Relaxed surfaces of OTe19Ba20 (P-1)

Miller indices refer to the conventional cell with roughly a = 14.0 Å, b = 14.0 Å, c = 19.2 Å, alpha = 68.6°, beta = 79.5°, gamma = 90.0°. A slab's termination, or an adsorbate's site, needn't be the most stable one. Unless it was free, the lattice is the bulk crystal's, which may come from another functional.

A (001) slab (40 Ba, 2 O and 38 Te atoms), relaxed in r2SCAN+rVV10:
80
Lattice="13.9967 0 0 -0.0979 13.998 0 0 0 29.8858" pbc="T T F"
Te 3.367 8.775 7.837
Te 3.399 1.636 7.914
Te 10.379 1.811 7.92
Te 13.915 5.103 7.933
Te 6.895 5.266 7.901
Te 10.506 8.792 7.872
Ba 6.95 1.745 8.029
Ba 3.401 5.161 7.992
Ba 10.415 5.238 7.998
Ba 13.914 8.426 7.997
Ba 6.977 8.768 7.97
Ba 3.693 12.229 8.032
Te 7.014 12.251 7.954
Ba 13.816 1.317 8.177
Ba 10.805 12.379 8.158
O 13.102 13.012 8.763
Ba 13.754 12.362 11.082
Ba 13.893 5.249 11.441
Te 3.4 5.263 11.419
Ba 6.899 5.26 11.422
Te 10.393 5.279 11.433
Ba 3.378 8.764 11.395
Te 6.876 8.759 11.387
Ba 10.381 8.778 11.408
Te 13.881 8.785 11.352
Te 3.332 12.257 11.389
Ba 3.41 1.757 11.453
Te 6.907 1.769 11.468
Ba 10.414 1.771 11.453
Ba 6.866 12.267 11.478
Te 10.302 12.262 11.518
Te 13.922 1.817 11.55
Ba 3.389 5.276 14.943
Te 6.884 5.261 14.933
Ba 10.387 5.276 14.943
Te 3.364 8.774 14.907
Ba 6.87 8.791 14.901
Te 10.373 8.763 14.916
Ba 13.864 8.812 14.892
Ba 3.34 12.275 14.943
Ba 10.338 12.275 14.943
Te 13.848 12.284 14.886
Ba 6.91 1.741 14.994
Te 3.414 1.779 14.979
Te 10.401 1.789 14.97
Ba 13.904 1.761 14.985
Te 13.89 5.292 14.953
Te 6.828 12.266 15
Te 6.852 8.736 18.335
Ba 6.882 5.303 18.444
Ba 3.368 8.796 18.433
Ba 10.36 8.782 18.433
Te 13.867 8.784 18.418
Te 10.374 12.289 18.368
Ba 13.811 12.284 18.408
Ba 3.4 1.789 18.491
Te 6.893 1.767 18.533
Ba 10.393 1.774 18.478
Te 13.899 1.794 18.498
Te 3.378 5.289 18.467
Te 10.381 5.274 18.453
Ba 13.875 5.292 18.464
Te 3.348 12.294 18.497
Ba 6.923 12.189 18.804
O 7.575 11.538 21.123
Ba 6.959 9.236 21.708
Ba 9.871 12.172 21.728
Ba 13.797 1.785 21.915
Ba 6.86 2.127 21.888
Ba 10.359 5.315 21.888
Ba 3.377 5.391 21.894
Ba 13.824 8.808 21.857
Ba 2.987 12.322 21.854
Te 13.662 12.3 21.932
Te 3.411 1.778 22.049
Te 10.268 1.761 22.014
Te 13.879 5.287 21.985
Te 6.86 5.45 21.953
Te 10.396 8.741 21.966
Te 3.379 8.917 21.971

A (001) slab with H added as an adsorbate (40 Ba, 1 H, 2 O and 38 Te atoms), relaxed in r2SCAN+rVV10 with the first 63 atoms held:
81
Lattice="13.9967 0 0 -0.0979 13.998 0 0 0 29.8858" pbc="T T F"
Te 3.367 8.775 6.587
Te 10.506 8.792 6.622
Te 3.399 1.636 6.664
Te 10.379 1.811 6.67
Te 13.915 5.103 6.683
Ba 3.401 5.161 6.742
Ba 10.415 5.238 6.748
Te 6.895 5.266 6.651
Ba 13.914 8.426 6.747
Ba 6.977 8.768 6.72
Te 7.014 12.251 6.704
Ba 6.95 1.745 6.779
Ba 3.693 12.229 6.782
Ba 13.816 1.317 6.927
Ba 10.805 12.379 6.908
O 13.102 13.012 7.513
Ba 13.754 12.362 9.832
Ba 3.378 8.764 10.145
Te 6.876 8.759 10.137
Te 13.881 8.785 10.102
Te 3.332 12.257 10.139
Ba 3.41 1.757 10.203
Te 6.907 1.769 10.218
Ba 10.414 1.771 10.203
Ba 13.893 5.249 10.191
Te 3.4 5.263 10.169
Ba 6.899 5.26 10.172
Te 10.393 5.279 10.183
Ba 10.381 8.778 10.158
Ba 6.866 12.267 10.228
Te 13.922 1.817 10.3
Te 10.302 12.262 10.268
Ba 13.864 8.812 13.642
Te 13.848 12.284 13.636
Ba 6.91 1.741 13.744
Te 3.414 1.779 13.729
Te 10.401 1.789 13.72
Ba 13.904 1.761 13.735
Ba 3.389 5.276 13.693
Te 6.884 5.261 13.683
Ba 10.387 5.276 13.693
Te 13.89 5.292 13.703
Te 3.364 8.774 13.657
Ba 6.87 8.791 13.651
Te 10.373 8.763 13.666
Ba 3.34 12.275 13.693
Te 6.828 12.266 13.75
Ba 10.338 12.275 13.693
Te 6.852 8.736 17.085
Te 10.374 12.289 17.118
Ba 3.4 1.789 17.241
Ba 10.393 1.774 17.228
Te 13.899 1.794 17.248
Te 3.378 5.289 17.217
Ba 6.882 5.303 17.194
Te 10.381 5.274 17.203
Ba 13.875 5.292 17.214
Ba 3.368 8.796 17.183
Ba 10.36 8.782 17.183
Te 13.867 8.784 17.168
Te 3.348 12.294 17.247
Ba 13.811 12.284 17.158
Te 6.893 1.767 17.283
Ba 6.89 12.22 17.326
O 7.534 11.58 19.93
Ba 6.919 8.986 20.466
H 6.97 12.138 20.49
Ba 10.126 12.217 20.488
Ba 10.369 5.304 20.62
Ba 3.351 5.378 20.628
Ba 13.838 8.799 20.589
Ba 3.012 12.351 20.619
Ba 13.812 1.813 20.651
Ba 6.833 2.102 20.653
Te 13.861 5.307 20.745
Te 6.858 5.449 20.714
Te 10.366 8.773 20.713
Te 3.396 8.92 20.724
Te 13.665 12.303 20.694
Te 10.267 1.745 20.768
Te 3.375 1.815 20.792

A (001) slab with H added as an adsorbate (40 Ba, 1 H, 2 O and 38 Te atoms, net moment 1 μB), relaxed in r2SCAN+rVV10 with the first 63 atoms held:
81
Lattice="13.9967 0 0 -0.0979 13.998 0 0 0 29.8858" pbc="T T F"
Te 3.367 8.775 6.587
Te 10.506 8.792 6.622
Te 3.399 1.636 6.664
Te 10.379 1.811 6.67
Te 13.915 5.103 6.683
Ba 3.401 5.161 6.742
Ba 10.415 5.238 6.748
Te 6.895 5.266 6.651
Ba 13.914 8.426 6.747
Ba 6.977 8.768 6.72
Te 7.014 12.251 6.704
Ba 6.95 1.745 6.779
Ba 3.693 12.229 6.782
Ba 13.816 1.317 6.927
Ba 10.805 12.379 6.908
O 13.102 13.012 7.513
Ba 13.754 12.362 9.832
Ba 3.378 8.764 10.145
Te 6.876 8.759 10.137
Te 13.881 8.785 10.102
Te 3.332 12.257 10.139
Ba 3.41 1.757 10.203
Te 6.907 1.769 10.218
Ba 10.414 1.771 10.203
Ba 13.893 5.249 10.191
Te 3.4 5.263 10.169
Ba 6.899 5.26 10.172
Te 10.393 5.279 10.183
Ba 10.381 8.778 10.158
Ba 6.866 12.267 10.228
Te 13.922 1.817 10.3
Te 10.302 12.262 10.268
Ba 13.864 8.812 13.642
Te 13.848 12.284 13.636
Ba 6.91 1.741 13.744
Te 3.414 1.779 13.729
Te 10.401 1.789 13.72
Ba 13.904 1.761 13.735
Ba 3.389 5.276 13.693
Te 6.884 5.261 13.683
Ba 10.387 5.276 13.693
Te 13.89 5.292 13.703
Te 3.364 8.774 13.657
Ba 6.87 8.791 13.651
Te 10.373 8.763 13.666
Ba 3.34 12.275 13.693
Te 6.828 12.266 13.75
Ba 10.338 12.275 13.693
Te 6.852 8.736 17.085
Te 10.374 12.289 17.118
Ba 3.4 1.789 17.241
Ba 10.393 1.774 17.228
Te 13.899 1.794 17.248
Te 3.378 5.289 17.217
Ba 6.882 5.303 17.194
Te 10.381 5.274 17.203
Ba 13.875 5.292 17.214
Ba 3.368 8.796 17.183
Ba 10.36 8.782 17.183
Te 13.867 8.784 17.168
Te 3.348 12.294 17.247
Ba 13.811 12.284 17.158
Te 6.893 1.767 17.283
Ba 6.888 12.222 17.396
O 7.643 11.471 19.882
H 7.043 12.056 20.389
Ba 6.934 8.982 20.5
Ba 10.125 12.2 20.519
Ba 10.354 5.284 20.636
Ba 3.355 5.38 20.643
Ba 13.856 8.812 20.606
Te 10.271 1.742 20.741
Ba 13.807 1.806 20.665
Ba 6.797 1.982 20.689
Te 13.853 5.311 20.728
Te 6.853 5.4 20.703
Te 10.393 8.744 20.7
Te 3.398 8.914 20.697
Te 13.712 12.305 20.681
Ba 3.129 12.383 20.655
Te 3.319 1.868 20.758
